Relaxed surfaces of Mo3N2 (R-3m)

Miller indices refer to the conventional cell with roughly a = 2.9 Å, c = 23.9 Å. A slab's termination, or an adsorbate's site, needn't be the most stable one. Unless it was free, the lattice is the bulk crystal's, which may come from another functional.

A (10-11) slab (18 Mo and 12 N atoms), relaxed in r2SCAN:
30
Lattice="2.8508 0 0 -1.4254 8.0023 0 0 0 28.1969" pbc="T T F"
N 0.001 6.528 7.464
Mo 0.001 2.866 7.772
Mo 1.427 7.908 8.122
Mo 1.427 5.202 8.21
N 1.426 1.492 8.5
N 1.426 6.712 9.798
Mo 1.426 3.024 10.089
Mo 1.426 0.238 10.358
Mo 0.001 5.434 10.702
N 0 1.754 11.071
N 0 6.992 12.204
Mo 0 3.305 12.558
Mo 0 0.507 12.949
Mo 1.425 5.701 13.163
N 1.425 2.06 13.526
N 1.425 7.211 14.671
Mo 1.425 3.571 15.034
Mo 1.425 0.762 15.248
Mo 0 5.967 15.639
N 0 2.28 15.993
N 0 7.517 17.126
Mo -0.001 3.838 17.495
Mo -0.001 1.032 17.839
Mo 1.425 6.248 18.108
N 1.425 2.56 18.399
N 1.425 7.78 19.697
Mo 1.424 4.07 19.987
Mo 1.424 1.364 20.075
Mo -0.001 6.406 20.425
N -0.001 2.744 20.733

A (10-17) slab (18 Mo and 12 N atoms), relaxed in r2SCAN:
30
Lattice="2.8508 0 0 -1.4254 9.8257 0 0 0 25.2828" pbc="T T F"
N 0 2.664 7.466
Mo 1.425 7.162 7.53
Mo 1.425 1.212 7.813
N 1.425 9.268 7.847
Mo 0 4.742 7.956
Mo -0.001 8.702 9.312
N 1.425 4.19 9.472
Mo 0 2.517 9.572
N 1.425 0.913 9.872
Mo 1.425 6.276 9.884
Mo 0 0.322 11.333
N 0 5.667 11.417
Mo 1.425 4.089 11.696
N 0 2.392 11.853
Mo 0 7.725 11.949
Mo 1.425 1.794 13.334
N 1.425 7.128 13.43
Mo 0.001 5.43 13.587
N 1.426 3.852 13.866
Mo 1.425 9.197 13.95
Mo 0 3.243 15.399
N 0 8.606 15.411
Mo 1.426 7.002 15.71
N 0 5.329 15.811
Mo 1.426 0.817 15.971
Mo 1.426 4.777 17.326
N 0 0.251 17.436
Mo 0.001 8.307 17.47
Mo 0.001 2.358 17.753
N 1.426 6.855 17.817

A (10-14) slab (18 Mo and 12 N atoms), relaxed in r2SCAN with the first 10 atoms held:
30
Lattice="2.8508 0 0 0 8.6137 0 0 0 27.3988" pbc="T T F"
N 0 7.899 11.853
Mo 1.425 0.944 12.058
N 0 2.602 12.262
Mo 1.425 6.958 13.132
Mo 0 4.486 13.264
N 1.425 0.228 14.134
Mo 0 1.887 14.339
N 1.425 3.546 14.544
Mo 0 7.902 15.414
Mo 1.425 5.429 15.546
N 0 6.163 7.426
N 0 0.642 7.733
Mo 1.425 7.757 7.724
Mo 1.425 5.097 8.457
Mo 0 2.566 8.682
N 1.425 6.943 9.609
Mo 0 8.603 9.743
N 1.425 1.649 9.99
Mo 0 5.988 10.844
Mo 1.425 3.537 10.941
N 0 1.202 16.429
Mo 1.425 2.846 16.692
N 0 4.51 16.83
Mo 1.425 0.25 17.721
Mo 0 6.378 17.8
N 1.425 2.16 18.84
Mo 0 3.798 18.784
N 1.425 5.452 19.108
Mo 0 0.955 19.937
Mo 1.425 7.371 19.964

A (01-12) slab (18 Mo and 12 N atoms), relaxed in r2SCAN:
30
Lattice="2.8508 0 0 0 8.1282 0 0 0 28.8694" pbc="T T F"
N 0 6.262 7.49
Mo 1.425 4.81 7.895
Mo 1.425 7.461 8.504
Mo 1.425 2.359 8.934
N 0 0.763 9.259
N 1.425 5.773 9.734
Mo 0 4.305 10.287
Mo 0 7.109 10.726
Mo 0 1.705 11.31
N 1.425 0.213 11.865
N 0 5.392 12.155
Mo 1.425 3.844 12.684
Mo 1.425 6.602 13.298
Mo 1.425 1.27 13.736
N 0 7.924 14.308
N 1.425 4.833 14.561
Mo 0 3.358 15.133
Mo 0 6.155 15.571
Mo 0 0.785 16.185
N 1.425 7.365 16.715
N 0 4.416 17.004
Mo 1.425 2.924 17.559
Mo 1.425 5.648 18.144
Mo 1.425 0.324 18.583
N 0 6.984 19.135
N 1.425 3.866 19.611
Mo 0 2.27 19.935
Mo 0 5.296 20.365
Mo 0 7.947 20.975
N 1.425 6.495 21.38

A (10-14) slab (36 Mo and 24 N atoms), relaxed in r2SCAN:
60
Lattice="2.8508 0 0 0 17.2273 0 0 0 28.4009" pbc="T T F"
Mo 1.425 17.204 7.446
Mo 0 2.173 7.488
N 0 4.094 8.336
N 0 12.832 8.408
Mo 1.425 14.367 8.646
N 0 16.023 8.572
Mo 1.425 5.81 8.709
N 0 7.309 8.71
Mo 1.425 11.743 9.474
Mo 1.425 3.185 9.639
Mo 0 0.688 9.677
Mo 0 9.231 9.66
N 1.425 5.036 10.64
N 1.425 13.676 10.579
Mo 0 6.678 10.716
Mo 0 15.308 10.69
N 1.425 8.325 10.991
N 1.425 16.953 10.985
Mo 0 12.713 11.817
Mo 0 4.131 11.93
Mo 1.425 10.246 11.892
Mo 1.425 1.639 11.977
N 0 14.645 12.82
N 0 6.025 12.908
Mo 1.425 7.692 13.123
Mo 1.425 16.31 13.135
N 0 9.335 13.214
N 0 0.732 13.255
Mo 1.425 13.684 14.105
Mo 1.425 5.075 14.208
Mo 0 11.209 14.193
Mo 0 2.6 14.296
N 1.425 15.552 15.146
N 1.425 6.948 15.187
Mo 0 8.592 15.278
Mo 0 17.201 15.265
N 1.425 10.259 15.493
N 1.425 1.638 15.581
Mo 0 14.645 16.424
Mo 0 6.038 16.509
Mo 1.425 12.153 16.471
Mo 1.425 3.571 16.584
N 0 7.959 17.41
N 0 16.558 17.416
Mo 1.425 0.976 17.71
Mo 1.425 9.606 17.685
N 0 2.608 17.822
N 0 11.248 17.761
Mo 1.425 7.053 18.741
Mo 1.425 15.595 18.724
Mo 0 13.099 18.762
Mo 0 4.541 18.927
N 1.425 8.975 19.691
Mo 0 10.473 19.691
N 1.425 0.261 19.829
Mo 0 1.917 19.755
N 1.425 3.452 19.993
N 1.425 12.19 20.065
Mo 1.425 14.11 20.913
Mo 0 16.307 20.955
